Relaxed structures from a DFT study of a free-standing (001) film of 12 cation layers cut from monoclinic (P21/c) Hf0.5Zr0.5O2; Hf and Zr in alternate planes, bare

They can include metastable forms, forms that only their symmetry keeps from distorting, and reference structures, such as a clean host or a free molecule. Many lattices were held, and may come from another functional. Learned potentials proposed many of the starting structures, and made any amorphous part.

A bulk crystal (Hf0.5Zr0.5O2), relaxed in r2SCAN+rVV10 with the lattice free:
{"group": "Pc", "cell": {"a": 5.109, "b": 5.208, "c": 5.269, "beta": 99.2}, "sites": [["Hf", "2a", 0.2779, 0.2086, 0.7078], ["O", "2a", 0.0754, 0.0909, 0.3383], ["O", "2a", 0.445, 0.4921, 0.9799], ["O", "2a", 0.5505, 0.0092, 0.0181], ["O", "2a", 0.9268, 0.4054, 0.6659], ["Zr", "2a", 0.7244, 0.2912, 0.29]]}

A film (12 Hf, 48 O and 12 Zr atoms), relaxed in r2SCAN+rVV10:
72
Lattice="5.1087 0 0 0 5.2076 0 0 0 44.9" pbc="T T F"
O 4.112 1.477 6.999
O 1.335 4.178 7.344
Hf 2.886 0.228 7.938
Zr 0.147 2.765 8.13
O 1.644 1.536 8.677
O 3.665 3.873 9.058
O 4.01 1.203 9.575
O 0.892 3.524 10.094
Hf 2.558 2.379 10.489
Zr 4.821 4.975 10.862
O 1.349 0.949 11.262
O 3.218 3.894 11.808
O 3.676 1.358 12.142
O 0.449 4.31 12.786
Hf 2.152 0.229 13.103
Zr 4.373 2.818 13.514
O 0.958 1.698 13.848
O 2.786 3.93 14.477
O 3.27 1.253 14.738
O 0.003 3.466 15.442
Hf 1.727 2.381 15.72
Zr 3.942 4.991 16.139
O 0.552 0.875 16.437
O 2.354 3.874 17.114
O 2.85 1.35 17.342
O 4.672 4.367 18.074
Hf 1.301 0.223 18.33
Zr 3.514 2.822 18.756
O 0.137 1.748 19.033
O 1.926 3.945 19.733
O 2.426 1.259 19.951
O 4.241 3.44 20.693
Hf 0.875 2.388 20.94
Zr 3.087 4.995 21.366
O 4.825 0.854 21.635
O 1.499 3.87 22.347
O 2.002 1.351 22.559
O 3.814 4.382 23.303
Hf 0.45 0.223 23.549
Zr 2.662 2.826 23.974
O 4.4 1.758 24.242
O 1.075 3.952 24.955
O 1.576 1.264 25.171
O 3.392 3.443 25.906
Hf 0.024 2.391 26.158
Zr 2.236 4.995 26.583
O 3.971 0.863 26.857
O 0.65 3.87 27.563
O 1.149 1.348 27.788
O 2.974 4.368 28.505
Hf 4.706 0.225 28.771
Zr 1.81 2.831 29.194
O 3.536 1.738 29.482
O 0.23 3.956 30.167
O 0.718 1.276 30.419
O 2.564 3.48 31.097
Hf 4.274 2.392 31.392
Zr 1.385 4.988 31.806
O 3.097 0.904 32.126
O 4.93 3.863 32.762
O 0.287 1.33 33.081
O 2.167 4.307 33.682
Hf 3.833 0.235 34.036
Zr 0.967 2.837 34.419
O 2.659 1.697 34.794
O 4.581 3.993 35.331
O 4.958 1.309 35.829
O 1.865 3.649 36.26
Hf 3.388 2.431 36.723
Zr 0.637 4.968 37.016
O 2.234 1.023 37.544
O 4.522 3.662 37.901
